Relaxed point defects in ScTc4Ge2 (P42/mnm)

Each is one defect in a periodic cell, named by the atoms that it adds and removes. Nearby atoms may have rearranged, and its site needn't be the most stable one. Unless it was free, the lattice is the bulk crystal's, which may come from another functional.

One interstitial He atom (Ge16HeSc8Tc32), relaxed in PBEsol with the lattice free:
57
Lattice="-7.1405 -7.1405 -0.0003 -7.1997 7.1997 0 7.1699 -0.0298 -8.4932" pbc="T T T"
Tc -1.016 -4.312 -8.485
Tc 1.087 -2.839 -8.482
Ge -2.104 -2.104 -8.481
Tc -4.312 -1.016 -8.485
Tc 2.875 -1.05 -8.482
Tc -2.839 1.087 -8.482
Tc 4.348 1.052 -8.484
Ge -5.078 2.122 -8.485
Ge 2.141 2.141 -8.48
Tc -1.05 2.875 -8.482
Tc 1.052 4.348 -8.484
Ge -2.085 5.114 -8.485
He -7.152 0.048 -7.312
Sc -3.552 -3.552 -6.357
Tc -0.728 -2.539 -6.361
Ge 1.46 -1.422 -6.372
Tc -2.539 -0.728 -6.361
Tc 2.577 0.765 -6.361
Ge -1.422 1.46 -6.372
Tc 0.765 2.577 -6.361
Sc -3.582 3.618 -6.407
Ge -1.473 -5.631 -6.342
Ge -5.631 -1.473 -6.342
Tc -4.597 0.798 -6.344
Tc -6.402 2.602 -6.344
Tc -0.761 4.635 -6.344
Tc -2.565 6.439 -6.344
Tc -2.838 1.079 -4.264
Tc -1.042 2.876 -4.265
Tc -6.12 4.361 -4.264
Tc -4.324 6.158 -4.265
Tc -2.801 -6.089 -4.224
Ge -4.996 -4.996 -4.237
Tc -1.014 -4.302 -4.224
Tc -6.089 -2.801 -4.224
Ge -2.107 -2.107 -4.236
Tc -4.302 -1.014 -4.224
Sc -7.151 0.048 -4.203
Sc 0.018 0.018 -4.2
Ge -5.03 2.17 -4.234
Ge -2.133 5.067 -4.234
Ge -1.544 1.582 -2.164
Ge -5.618 5.656 -2.164
Tc -6.394 -4.577 -2.13
Sc -3.552 -3.552 -2.057
Tc -7.896 -2.501 -2.112
Ge -5.684 -1.419 -2.104
Tc -9.701 -0.697 -2.112
Tc -2.526 -0.708 -2.13
Tc -11.777 0.805 -2.13
Tc -4.602 0.793 -2.111
Ge -8.619 1.515 -2.104
Tc -6.407 2.598 -2.111
Sc -3.581 3.618 -2.113
Tc -7.908 4.674 -2.13
Sc 0.019 0.019 -0.623
Sc -7.151 0.048 -0.01
